Relaxed structures from a DFT study of Pb on S's site in free-standing monolayer 2H-MoS2

They can include metastable forms and reference structures, such as a clean host or a free molecule. Learned potentials proposed many of the starting structures, and made any amorphous part.

A slab (Mo36PbS71), relaxed in HSE06:
108
Lattice="18.902 0 0 -9.451 16.3696 0 0 0 19" pbc="T T F"
S -0.016 1.83 7.492
S 3.174 1.826 7.495
S 6.309 1.823 7.542
S 9.447 1.821 7.55
S 12.585 1.821 7.541
S 15.715 1.817 7.509
S 1.568 4.516 7.545
S -1.592 4.579 7.51
S 14.153 4.561 7.533
S -3.16 7.288 7.542
S -6.301 12.723 7.544
S -3.136 12.72 7.539
S -7.871 15.437 7.496
S -4.696 15.443 7.515
S -1.558 15.453 7.538
S 7.9 15.483 7.544
S 4.716 4.55 7.569
S 7.864 4.555 7.565
S 11.008 4.555 7.553
S 0.005 7.271 7.554
S 3.151 7.253 7.581
S 6.293 7.277 7.583
S 9.436 7.285 7.571
S 12.586 7.288 7.554
S -4.729 10.006 7.551
S -1.567 10 7.551
S 1.588 9.993 7.57
S 4.733 9.999 7.587
S 7.871 10.01 7.583
S 11.014 10.011 7.566
S 0.016 12.722 7.553
S 3.165 12.725 7.57
S 6.321 12.743 7.581
S 9.444 12.739 7.569
S 1.582 15.454 7.55
S 4.731 15.457 7.552
Mo 0.104 0.056 9.029
Mo 1.582 2.611 9.029
Mo 17.293 2.747 9.019
Mo -6.285 16.361 9.046
Mo 12.604 0.004 9.094
Mo 15.752 0.033 9.082
Mo 4.723 2.714 9.092
Mo 7.873 2.726 9.101
Mo 11.019 2.731 9.097
Mo 14.161 2.74 9.074
Mo -0.028 5.438 9.083
Mo 3.134 5.422 9.117
Mo 6.292 5.451 9.122
Mo 9.441 5.46 9.111
Mo 12.587 5.465 9.094
Mo 15.734 5.464 9.075
Mo -1.577 8.18 9.096
Mo 1.572 8.171 9.116
Mo 4.719 8.175 9.133
Mo 7.87 8.189 9.129
Mo 11.018 8.192 9.112
Mo 14.171 8.19 9.098
Mo -6.3 10.917 9.102
Mo -3.146 10.91 9.095
Mo 0.005 10.907 9.106
Mo 3.155 10.91 9.123
Mo 6.306 10.924 9.133
Mo 9.451 10.924 9.122
Mo -4.715 13.635 9.079
Mo -1.566 13.636 9.09
Mo 1.583 13.64 9.105
Mo -7.866 13.652 9.093
Mo 4.736 13.651 9.115
Mo 7.897 13.674 9.117
Mo -3.139 16.363 9.078
Mo 0.005 16.367 9.094
S 3.133 1.762 10.626
S 6.297 1.803 10.638
S 9.45 1.814 10.645
S 12.603 1.825 10.637
S 15.76 1.842 10.621
S 1.512 4.432 10.61
S -1.591 4.526 10.621
S 11.023 4.547 10.649
S 14.167 4.552 10.628
S -3.155 7.27 10.638
S -0.012 7.252 10.643
S 12.599 7.278 10.649
S -4.722 10.007 10.646
S -1.576 9.997 10.646
S -6.289 12.744 10.639
S -3.145 12.732 10.635
S 0.002 12.731 10.647
S -7.836 15.507 10.626
S -4.719 15.457 10.613
S -1.572 15.456 10.635
S 1.581 15.464 10.645
S 4.739 15.482 10.642
S 7.942 15.574 10.609
S 4.714 4.521 10.658
S 7.872 4.538 10.659
S 3.132 7.246 10.668
S 6.296 7.268 10.676
S 9.45 7.276 10.665
S 1.571 9.995 10.662
S 4.725 10.004 10.676
S 7.88 10.012 10.676
S 11.032 10.012 10.66
S 3.155 12.739 10.661
S 6.317 12.762 10.668
S 9.467 12.756 10.659
Pb -0.121 1.886 11.508

A slab (Mo36PbS71), relaxed in HSE06:
108
Lattice="18.902 0 0 -9.451 16.3696 0 0 0 19" pbc="T T F"
S 0.001 1.82 7.502
S 3.169 1.816 7.503
S 6.306 1.821 7.547
S 12.6 1.824 7.549
S 15.74 1.82 7.512
S -1.584 4.559 7.515
S 1.582 4.565 7.503
S 4.731 4.551 7.548
S -0.002 7.282 7.544
S 3.156 7.279 7.547
S 3.149 12.729 7.548
S 6.305 12.728 7.55
S -7.871 15.447 7.517
S 7.872 15.449 7.513
S -4.721 15.455 7.544
S -1.574 15.46 7.55
S 1.572 15.46 7.548
S 4.718 15.455 7.536
S 9.453 1.821 7.555
S 7.879 4.549 7.558
S 11.027 4.549 7.56
S 14.174 4.551 7.553
S -3.155 7.276 7.554
S 6.304 7.277 7.558
S 9.453 7.277 7.564
S 12.601 7.276 7.563
S -4.728 10.002 7.561
S -1.578 10.005 7.553
S 1.576 10.005 7.55
S 4.729 10.004 7.555
S 7.878 10.003 7.56
S 11.027 10.003 7.563
S -6.304 12.727 7.555
S -3.151 12.729 7.553
S -0.001 12.731 7.551
S 9.453 12.728 7.554
Mo 0 0.012 9.028
Mo -1.567 2.724 9.026
Mo 1.58 2.731 9.012
Mo 3.14 0.003 9.073
Mo 6.3 0.002 9.094
Mo 9.451 0 9.099
Mo 12.602 0 9.091
Mo 15.756 0.002 9.068
Mo 4.721 2.727 9.085
Mo 7.875 2.728 9.102
Mo 11.029 2.728 9.104
Mo 14.183 2.728 9.09
Mo -0.003 5.445 9.073
Mo -3.146 5.451 9.094
Mo 3.147 5.454 9.085
Mo 6.301 5.457 9.103
Mo 9.452 5.456 9.109
Mo 12.603 5.456 9.107
Mo -4.724 8.183 9.109
Mo -1.575 8.184 9.097
Mo 1.576 8.183 9.094
Mo 4.725 8.184 9.103
Mo 7.876 8.185 9.109
Mo 11.027 8.185 9.112
Mo -6.301 10.915 9.109
Mo -3.15 10.913 9.104
Mo 0 10.912 9.099
Mo 3.15 10.913 9.099
Mo 6.302 10.915 9.104
Mo 9.451 10.914 9.108
Mo -7.879 13.648 9.095
Mo -4.726 13.642 9.097
Mo -1.576 13.641 9.099
Mo 1.576 13.641 9.097
Mo 4.726 13.642 9.092
Mo 7.879 13.647 9.091
S 3.106 1.817 10.614
S 6.291 1.818 10.642
S 9.451 1.817 10.649
S 12.613 1.815 10.643
S 15.797 1.808 10.617
S -1.545 4.509 10.624
S 1.551 4.509 10.615
S 4.717 4.542 10.637
S 14.185 4.54 10.644
S -3.142 7.267 10.648
S 0.001 7.262 10.632
S 3.145 7.267 10.642
S -1.573 10.001 10.648
S 1.575 10 10.645
S 4.724 10.005 10.65
S -6.304 12.743 10.649
S -3.151 12.735 10.648
S 0.001 12.732 10.645
S 3.153 12.735 10.643
S 6.303 12.743 10.643
S 9.45 12.742 10.645
S -7.893 15.506 10.624
S -4.736 15.468 10.631
S -1.578 15.462 10.645
S 1.579 15.461 10.643
S 4.735 15.465 10.629
S 7.889 15.505 10.618
S 7.873 4.545 10.653
S 11.028 4.544 10.655
S 6.297 7.274 10.653
S 9.45 7.275 10.658
S 12.604 7.273 10.658
S -4.723 10.005 10.655
S 7.874 10.007 10.656
S 11.026 10.007 10.658
Pb -0.034 1.795 11.498

A slab (Mo36PbS71, charge -1, net moment 1 μB), relaxed in r2SCAN+rVV10:
108
Lattice="19.0338 0 0 -9.5169 16.4837 0 0 0 19" pbc="T T F"
S 15.831 1.819 7.546
S 0.006 1.838 7.576
S 3.207 1.822 7.553
S 6.36 1.828 7.577
S 9.519 1.829 7.584
S 12.678 1.828 7.577
S -1.579 4.579 7.57
S 1.591 4.599 7.562
S 4.77 4.586 7.577
S 7.939 4.582 7.588
S 11.107 4.582 7.592
S 14.277 4.581 7.588
S -3.172 7.322 7.596
S 0 7.325 7.588
S 3.177 7.334 7.583
S 6.351 7.334 7.591
S 9.523 7.333 7.599
S 12.693 7.33 7.601
S -4.76 10.073 7.603
S -1.589 10.07 7.596
S 1.583 10.072 7.589
S 4.76 10.075 7.591
S 7.936 10.08 7.597
S 11.106 10.08 7.603
S -6.348 12.825 7.597
S -3.173 12.815 7.594
S -0.005 12.813 7.588
S 3.164 12.813 7.583
S 6.342 12.818 7.584
S 9.52 12.829 7.594
S -7.924 15.576 7.567
S -4.75 15.562 7.581
S -1.584 15.56 7.584
S 1.576 15.559 7.579
S 4.738 15.555 7.567
S 7.912 15.56 7.551
Mo 3.187 0.015 9.128
Mo 19.001 0.013 9.085
Mo 1.627 2.748 9.084
Mo 4.774 2.746 9.122
Mo 7.937 2.746 9.14
Mo 11.103 2.744 9.141
Mo 14.268 2.737 9.126
Mo 17.417 2.705 9.085
Mo -3.164 5.483 9.14
Mo 0.012 5.487 9.134
Mo 3.178 5.498 9.127
Mo 6.351 5.498 9.14
Mo 9.521 5.496 9.148
Mo 12.693 5.493 9.148
Mo -1.583 8.238 9.149
Mo 1.587 8.241 9.142
Mo 4.76 8.245 9.145
Mo -0.001 10.986 9.148
Mo 3.169 10.987 9.144
Mo 6.343 10.994 9.147
Mo -4.756 13.739 9.147
Mo -1.586 13.733 9.145
Mo 1.581 13.731 9.14
Mo 4.749 13.733 9.134
Mo 7.923 13.747 9.134
Mo -7.933 13.755 9.144
Mo -3.165 16.481 9.136
Mo -0.001 16.479 9.139
Mo 3.162 16.477 9.13
Mo 6.324 16.481 9.115
Mo -4.754 8.24 9.157
Mo 7.934 8.248 9.151
Mo 11.107 8.246 9.157
Mo -6.344 10.996 9.158
Mo -3.171 10.988 9.154
Mo 9.518 10.999 9.154
S 3.166 1.836 10.682
S 6.346 1.83 10.691
S 9.518 1.827 10.696
S 12.691 1.822 10.689
S 15.873 1.808 10.682
S -1.56 4.519 10.674
S 1.587 4.547 10.678
S 4.76 4.576 10.682
S 7.932 4.577 10.698
S 11.107 4.574 10.701
S 14.285 4.564 10.691
S -3.162 7.31 10.704
S 0.005 7.314 10.695
S 3.171 7.32 10.695
S 6.345 7.326 10.701
S 9.518 7.327 10.707
S 12.694 7.322 10.709
S -4.756 10.074 10.712
S -1.583 10.068 10.706
S 1.586 10.069 10.701
S 4.757 10.076 10.701
S 7.929 10.082 10.706
S 11.103 10.082 10.712
S -6.349 12.84 10.705
S -3.172 12.823 10.705
S 0 12.819 10.701
S 3.169 12.82 10.696
S 6.341 12.833 10.695
S 9.512 12.844 10.697
S -7.955 15.632 10.675
S -4.757 15.575 10.691
S -1.586 15.567 10.697
S 1.584 15.564 10.693
S 4.75 15.566 10.681
S 7.922 15.612 10.679
Pb 0.027 1.867 11.454

A slab (Mo36PbS71, charge -1, net moment 1 μB), relaxed in HSE06:
108
Lattice="18.902 0 0 -9.451 16.3696 0 0 0 19" pbc="T T F"
S 0.005 1.826 7.582
S 3.184 1.81 7.557
S 6.316 1.816 7.576
S 9.453 1.817 7.583
S 12.59 1.816 7.578
S 15.721 1.807 7.551
S -1.568 4.547 7.576
S 14.179 4.549 7.59
S 1.579 4.566 7.568
S 4.736 4.554 7.578
S 7.884 4.551 7.586
S 11.03 4.55 7.59
S -3.149 7.27 7.597
S -0.001 7.27 7.593
S 3.153 7.282 7.584
S 6.306 7.284 7.589
S 9.456 7.282 7.595
S 12.605 7.279 7.598
S -4.727 10.003 7.601
S -1.578 9.998 7.595
S 1.571 10.001 7.589
S 4.726 10.006 7.589
S 7.88 10.011 7.594
S 11.028 10.011 7.6
S -6.305 12.737 7.595
S -3.152 12.726 7.592
S -0.005 12.724 7.587
S 3.142 12.724 7.583
S 6.298 12.73 7.584
S 9.453 12.741 7.594
S 4.705 15.448 7.568
S -7.869 15.468 7.569
S -4.719 15.456 7.582
S -1.573 15.452 7.583
S 1.565 15.452 7.579
S 7.857 15.453 7.554
Mo 3.165 0.015 9.122
Mo 18.872 0.01 9.081
Mo 1.621 2.729 9.084
Mo 4.743 2.728 9.116
Mo 7.882 2.727 9.13
Mo 11.025 2.725 9.132
Mo 14.167 2.719 9.122
Mo 17.293 2.687 9.084
Mo -3.144 5.446 9.135
Mo 0.011 5.448 9.132
Mo 3.158 5.461 9.121
Mo 6.308 5.461 9.13
Mo 9.455 5.459 9.137
Mo 12.604 5.456 9.139
Mo -4.722 8.183 9.147
Mo -1.573 8.18 9.142
Mo 1.576 8.184 9.136
Mo 4.727 8.188 9.136
Mo 7.879 8.191 9.14
Mo 11.029 8.19 9.145
Mo -6.301 10.92 9.147
Mo -3.15 10.911 9.144
Mo -0.002 10.909 9.139
Mo 3.147 10.911 9.135
Mo 6.299 10.918 9.137
Mo 9.451 10.923 9.143
Mo -4.723 13.643 9.137
Mo -1.576 13.638 9.136
Mo 1.569 13.636 9.131
Mo 4.716 13.637 9.126
Mo -7.878 13.658 9.135
Mo 7.868 13.65 9.127
Mo -3.143 16.367 9.127
Mo -0.002 16.365 9.13
Mo 3.139 16.363 9.123
Mo 6.277 16.367 9.11
S 3.155 1.823 10.67
S 6.305 1.817 10.674
S 9.452 1.815 10.678
S 12.6 1.81 10.674
S 15.756 1.795 10.67
S -1.554 4.493 10.666
S 1.582 4.521 10.668
S 4.73 4.545 10.666
S 7.878 4.546 10.679
S 11.028 4.543 10.683
S 14.182 4.534 10.677
S -3.143 7.262 10.689
S 0.005 7.265 10.681
S 3.151 7.271 10.68
S 6.302 7.277 10.682
S 9.452 7.277 10.687
S 12.604 7.273 10.691
S -4.724 10.005 10.693
S -1.574 9.999 10.69
S 1.575 10 10.685
S 4.724 10.006 10.684
S 7.874 10.012 10.687
S 11.025 10.012 10.692
S -6.304 12.749 10.687
S -3.15 12.734 10.687
S -0.001 12.73 10.683
S 3.146 12.731 10.679
S 6.296 12.743 10.678
S 9.446 12.753 10.68
S -7.895 15.517 10.662
S -4.722 15.467 10.674
S -1.575 15.459 10.679
S 1.571 15.456 10.676
S 4.714 15.457 10.667
S 7.863 15.499 10.665
Pb 0.029 1.859 11.449

A slab (Mo36PbS71, charge -2), relaxed in r2SCAN+rVV10:
108
Lattice="19.0338 0 0 -9.5169 16.4837 0 0 0 19" pbc="T T F"
S 0 1.831 7.641
S 3.188 1.813 7.589
S 6.35 1.826 7.596
S 9.518 1.828 7.601
S 12.686 1.826 7.598
S 15.848 1.814 7.591
S -1.578 4.6 7.591
S 1.578 4.6 7.591
S 4.755 4.577 7.599
S 7.931 4.576 7.603
S 11.105 4.576 7.604
S 14.279 4.577 7.601
S -3.169 7.332 7.599
S 0 7.337 7.596
S 3.17 7.332 7.598
S 6.342 7.327 7.603
S 9.518 7.326 7.605
S 12.693 7.326 7.604
S -4.755 10.074 7.602
S -1.584 10.078 7.599
S 1.585 10.079 7.599
S 4.756 10.075 7.602
S 7.929 10.075 7.603
S 11.106 10.075 7.603
S -6.337 12.819 7.597
S -3.166 12.819 7.598
S 0.001 12.82 7.598
S 3.167 12.819 7.599
S 6.338 12.819 7.598
S 9.517 12.824 7.599
S -7.908 15.565 7.59
S -4.748 15.562 7.593
S -1.581 15.563 7.597
S 1.583 15.563 7.599
S 4.749 15.562 7.596
S 7.908 15.564 7.59
Mo 4.765 2.738 9.146
Mo 14.271 2.738 9.148
Mo 1.613 2.761 9.126
Mo 17.423 2.763 9.128
Mo -3.167 5.503 9.149
Mo 3.168 5.503 9.147
Mo -7.92 13.736 9.146
Mo 7.921 13.736 9.147
Mo 9.516 16.453 9.127
Mo 7.932 2.742 9.156
Mo 11.103 2.742 9.157
Mo 0 5.514 9.156
Mo 6.342 5.493 9.154
Mo 9.518 5.492 9.158
Mo 12.693 5.493 9.155
Mo -4.754 8.245 9.158
Mo 4.755 8.245 9.157
Mo 7.93 8.242 9.158
Mo 11.105 8.243 9.158
Mo -1.583 8.252 9.154
Mo 1.584 8.252 9.154
Mo -6.339 10.991 9.156
Mo -3.168 10.991 9.156
Mo 0 10.993 9.156
Mo 3.169 10.991 9.156
Mo 6.34 10.991 9.157
Mo 9.517 10.992 9.154
Mo -4.748 13.733 9.152
Mo -1.581 13.734 9.155
Mo 1.583 13.734 9.156
Mo 4.749 13.733 9.154
Mo -6.326 16.474 9.154
Mo -3.164 16.476 9.152
Mo 0.001 16.479 9.155
Mo 3.165 16.476 9.154
Mo 6.328 16.473 9.156
S 3.155 1.825 10.706
S 6.343 1.824 10.708
S 9.517 1.827 10.711
S 12.692 1.824 10.711
S 15.881 1.825 10.708
S -1.571 4.565 10.709
S 1.572 4.564 10.707
S 4.749 4.572 10.699
S 7.928 4.575 10.71
S 11.107 4.575 10.711
S 14.286 4.572 10.701
S -3.164 7.327 10.711
S 0.001 7.338 10.711
S 3.166 7.327 10.71
S 6.341 7.324 10.71
S 9.517 7.326 10.712
S 12.694 7.325 10.711
S -4.754 10.076 10.712
S -1.584 10.078 10.712
S 1.585 10.077 10.712
S 4.755 10.075 10.712
S 7.93 10.077 10.71
S 11.104 10.078 10.71
S -6.339 12.827 10.709
S -3.168 12.82 10.711
S 0 12.821 10.713
S 3.168 12.82 10.712
S 6.34 12.826 10.71
S 9.518 12.832 10.7
S -7.934 15.587 10.706
S -4.747 15.562 10.708
S -1.583 15.564 10.711
S 1.584 15.564 10.712
S 4.749 15.562 10.711
S 7.936 15.586 10.708
Pb 0.001 1.83 11.411

A slab (Mo36PbS71, charge -2), relaxed in HSE06:
108
Lattice="18.902 0 0 -9.451 16.3696 0 0 0 19" pbc="T T F"
S 3.168 1.8 7.6
S 6.307 1.813 7.606
S 9.452 1.815 7.61
S 12.596 1.813 7.606
S 15.736 1.8 7.601
S 4.724 4.546 7.608
S 7.876 4.544 7.611
S 11.027 4.544 7.611
S 14.179 4.546 7.609
S -1.567 4.571 7.601
S 1.568 4.57 7.601
S -3.148 7.283 7.606
S 0 7.285 7.607
S 3.149 7.283 7.606
S 6.299 7.276 7.611
S 9.451 7.275 7.612
S 12.604 7.276 7.611
S -4.722 10.005 7.61
S -1.573 10.009 7.608
S 1.574 10.009 7.608
S 4.723 10.005 7.61
S 7.874 10.005 7.611
S 11.029 10.005 7.611
S -6.292 12.729 7.606
S -3.144 12.73 7.607
S 0.001 12.731 7.608
S 3.145 12.73 7.608
S 6.293 12.729 7.606
S 9.451 12.734 7.608
S -7.851 15.455 7.601
S -4.717 15.455 7.606
S -1.571 15.455 7.607
S 1.572 15.455 7.607
S 4.718 15.455 7.606
S 7.852 15.455 7.6
S 0 1.819 7.655
Mo 1.608 2.746 9.131
Mo 4.735 2.72 9.148
Mo 14.168 2.72 9.148
Mo 17.295 2.747 9.131
Mo -3.147 5.468 9.148
Mo 3.148 5.467 9.148
Mo -7.864 13.638 9.147
Mo 7.865 13.637 9.148
Mo 9.451 16.332 9.131
Mo 7.878 2.723 9.157
Mo 11.025 2.723 9.157
Mo 0 5.476 9.158
Mo 6.3 5.456 9.154
Mo 9.451 5.455 9.158
Mo 12.603 5.456 9.155
Mo -4.722 8.188 9.157
Mo -1.573 8.195 9.155
Mo 1.574 8.195 9.155
Mo 4.723 8.188 9.157
Mo 7.875 8.185 9.158
Mo 11.028 8.185 9.158
Mo -6.295 10.914 9.157
Mo -3.146 10.915 9.157
Mo 0 10.917 9.157
Mo 3.147 10.915 9.157
Mo 6.296 10.914 9.157
Mo 9.451 10.914 9.154
Mo -4.715 13.637 9.154
Mo -1.571 13.639 9.156
Mo 1.572 13.639 9.156
Mo 4.716 13.637 9.155
Mo -6.283 16.36 9.158
Mo -3.141 16.363 9.154
Mo 0.001 16.365 9.156
Mo 3.143 16.363 9.155
Mo 6.285 16.359 9.158
S 3.142 1.815 10.702
S 6.301 1.812 10.702
S 9.452 1.814 10.704
S 12.602 1.812 10.702
S 15.761 1.815 10.701
S -1.567 4.541 10.702
S 1.568 4.541 10.702
S 4.718 4.542 10.692
S 7.874 4.544 10.702
S 11.029 4.544 10.702
S 14.184 4.542 10.692
S -3.144 7.278 10.702
S 0 7.287 10.703
S 3.145 7.278 10.702
S 6.298 7.274 10.702
S 9.451 7.275 10.703
S 12.605 7.274 10.702
S -4.722 10.006 10.704
S -1.573 10.008 10.705
S 1.574 10.008 10.705
S 4.723 10.005 10.704
S 7.876 10.007 10.702
S 11.027 10.007 10.702
S -6.295 12.735 10.702
S -3.146 12.731 10.705
S 0 12.732 10.706
S 3.146 12.731 10.705
S 6.296 12.735 10.702
S 9.452 12.74 10.691
S -7.876 15.469 10.701
S -4.714 15.454 10.703
S -1.572 15.456 10.705
S 1.573 15.456 10.705
S 4.715 15.454 10.703
S 7.877 15.469 10.702
Pb 0.001 1.818 11.4

A slab (Mo36PbS71, charge +2), relaxed in HSE06:
108
Lattice="18.902 0 0 -9.451 16.3696 0 0 0 19" pbc="T T F"
S 0.006 1.822 7.333
S 3.154 1.849 7.402
S 15.743 1.845 7.399
S -1.594 4.542 7.397
S 1.603 4.535 7.402
S 0.003 7.275 7.444
S -7.89 15.446 7.397
S 7.894 15.439 7.399
S -4.724 15.463 7.444
S 4.725 15.46 7.443
S 6.301 1.833 7.461
S 9.452 1.829 7.469
S 12.605 1.836 7.463
S 4.736 4.553 7.464
S 7.88 4.553 7.474
S 11.026 4.553 7.475
S 14.169 4.552 7.466
S -3.158 7.267 7.461
S 3.163 7.268 7.461
S 6.308 7.276 7.474
S 9.453 7.276 7.478
S 12.598 7.276 7.474
S -4.731 10 7.469
S -1.578 10.001 7.456
S 1.582 10.001 7.456
S 4.736 9.999 7.469
S 7.881 10 7.475
S 11.025 10.001 7.474
S -6.312 12.729 7.462
S -3.154 12.731 7.457
S 0.002 12.733 7.456
S 3.158 12.729 7.456
S 6.318 12.726 7.463
S 9.452 12.723 7.466
S -1.574 15.467 7.456
S 1.577 15.468 7.456
Mo -0.002 0.05 8.889
Mo -1.533 2.701 8.889
Mo 1.537 2.706 8.908
Mo 3.118 0.025 8.957
Mo 6.294 0.009 9
Mo 9.452 0.005 9.008
Mo 12.611 0.009 9.001
Mo 15.786 0.02 8.955
Mo 4.709 2.734 9.005
Mo 7.873 2.733 9.019
Mo 11.031 2.733 9.02
Mo 14.195 2.736 9.009
Mo 0.005 5.415 8.957
Mo 3.147 5.44 9.004
Mo 15.76 5.438 9.004
Mo 6.302 5.457 9.023
Mo 9.453 5.458 9.027
Mo 12.603 5.458 9.024
Mo -4.724 8.18 9.019
Mo -1.574 8.173 9
Mo 1.579 8.174 9
Mo 4.728 8.18 9.019
Mo 7.878 8.185 9.027
Mo 11.028 8.185 9.027
Mo -6.304 10.917 9.019
Mo -3.151 10.912 9.008
Mo 0.002 10.909 9.002
Mo 3.156 10.912 9.008
Mo 6.308 10.915 9.02
Mo 9.453 10.913 9.025
Mo -4.735 13.648 9
Mo -1.577 13.645 9.002
Mo 1.581 13.645 9.002
Mo 4.738 13.646 9.001
Mo 7.892 13.653 9.009
Mo 11.014 13.658 9.005
S 3.067 1.815 10.506
S 15.842 1.806 10.511
S -1.52 4.471 10.504
S 1.531 4.477 10.506
S 0.004 7.238 10.527
S 0.002 12.733 10.548
S -7.913 15.546 10.504
S -4.755 15.482 10.528
S 4.756 15.478 10.527
S 7.91 15.545 10.511
S 6.285 1.819 10.556
S 9.451 1.818 10.564
S 12.617 1.819 10.556
S 4.72 4.544 10.56
S 7.875 4.546 10.574
S 11.029 4.546 10.575
S 14.186 4.548 10.561
S -3.137 7.261 10.555
S 3.142 7.262 10.556
S 6.299 7.275 10.574
S 9.453 7.276 10.578
S 12.606 7.277 10.574
S -4.721 10.006 10.564
S -1.571 9.996 10.55
S 1.575 9.996 10.55
S 4.725 10.004 10.564
S 7.877 10.006 10.575
S 11.03 10.007 10.574
S -3.155 12.739 10.55
S 3.158 12.738 10.551
S 6.308 12.745 10.557
S 9.456 12.739 10.562
S -6.306 12.75 10.556
S -1.582 15.464 10.551
S 1.584 15.463 10.551
Pb -0.269 1.654 11.667

A slab (Mo36PbS71, charge +1, net moment 1 μB), relaxed in HSE06:
108
Lattice="18.902 0 0 -9.451 16.3696 0 0 0 19" pbc="T T F"
S 0 1.831 7.426
S 3.181 1.825 7.455
S 6.312 1.823 7.515
S 9.451 1.821 7.524
S 12.59 1.823 7.515
S 15.72 1.825 7.455
S -1.588 4.553 7.477
S 1.588 4.551 7.479
S 4.735 4.555 7.524
S 7.879 4.554 7.533
S 11.022 4.554 7.533
S 14.167 4.556 7.523
S -3.159 7.269 7.533
S 0 7.271 7.524
S 3.159 7.268 7.534
S 6.306 7.281 7.543
S 9.451 7.283 7.546
S 12.596 7.281 7.542
S -4.734 10.001 7.543
S -1.579 9.996 7.533
S 1.58 9.996 7.533
S 4.734 10.001 7.544
S 7.88 10.007 7.55
S 11.022 10.007 7.549
S -6.315 12.731 7.537
S -3.154 12.723 7.527
S 0.001 12.723 7.527
S 3.155 12.723 7.528
S 6.316 12.731 7.538
S 9.451 12.733 7.544
S -7.896 15.453 7.484
S -4.718 15.45 7.507
S -1.572 15.455 7.518
S 1.573 15.455 7.518
S 4.719 15.45 7.508
S 7.896 15.454 7.485
Mo 3.138 0.016 9.026
Mo 15.765 0.016 9.027
Mo 0.003 0.07 8.987
Mo 1.587 2.682 8.964
Mo 17.314 2.686 8.963
Mo 0 5.423 9.042
Mo 6.3 0.002 9.06
Mo 9.451 -0.002 9.068
Mo 12.602 0.002 9.06
Mo 4.725 2.726 9.056
Mo 7.876 2.729 9.074
Mo 11.026 2.729 9.074
Mo 14.177 2.727 9.055
Mo 3.15 5.437 9.069
Mo 15.752 5.438 9.067
Mo 6.304 5.456 9.084
Mo 9.451 5.458 9.087
Mo 12.598 5.457 9.083
Mo -1.577 8.171 9.077
Mo 1.577 8.171 9.077
Mo 4.727 8.179 9.091
Mo 7.877 8.188 9.097
Mo 11.025 8.188 9.096
Mo 14.175 8.18 9.089
Mo -6.305 10.918 9.093
Mo -3.152 10.909 9.083
Mo 0 10.905 9.078
Mo 3.153 10.909 9.083
Mo 6.306 10.919 9.094
Mo 9.451 10.92 9.1
Mo -4.731 13.643 9.07
Mo -1.577 13.638 9.071
Mo 1.577 13.639 9.071
Mo 4.731 13.643 9.072
Mo -7.887 13.663 9.082
Mo 7.888 13.663 9.083
S 3.114 1.804 10.582
S 6.294 1.815 10.612
S 9.451 1.814 10.62
S 12.609 1.816 10.611
S 15.788 1.806 10.581
S -1.542 4.465 10.578
S 1.54 4.463 10.578
S 4.724 4.535 10.617
S 7.876 4.541 10.631
S 11.026 4.541 10.63
S 14.178 4.535 10.616
S 0 7.241 10.608
S -3.144 7.255 10.625
S 3.144 7.254 10.627
S 6.3 7.271 10.64
S 9.451 7.273 10.643
S 12.603 7.271 10.639
S -4.724 10.003 10.636
S -1.574 9.993 10.626
S 1.574 9.993 10.627
S 4.724 10.003 10.637
S 7.875 10.008 10.647
S 11.028 10.008 10.646
S -3.153 12.736 10.622
S 0 12.73 10.62
S 3.153 12.736 10.622
S -6.305 12.752 10.629
S 6.306 12.752 10.63
S 9.452 12.751 10.638
S -4.742 15.474 10.595
S -1.579 15.461 10.613
S 1.58 15.461 10.614
S 4.743 15.475 10.596
S -7.899 15.55 10.583
S 7.902 15.552 10.583
Pb -0.001 1.935 11.574
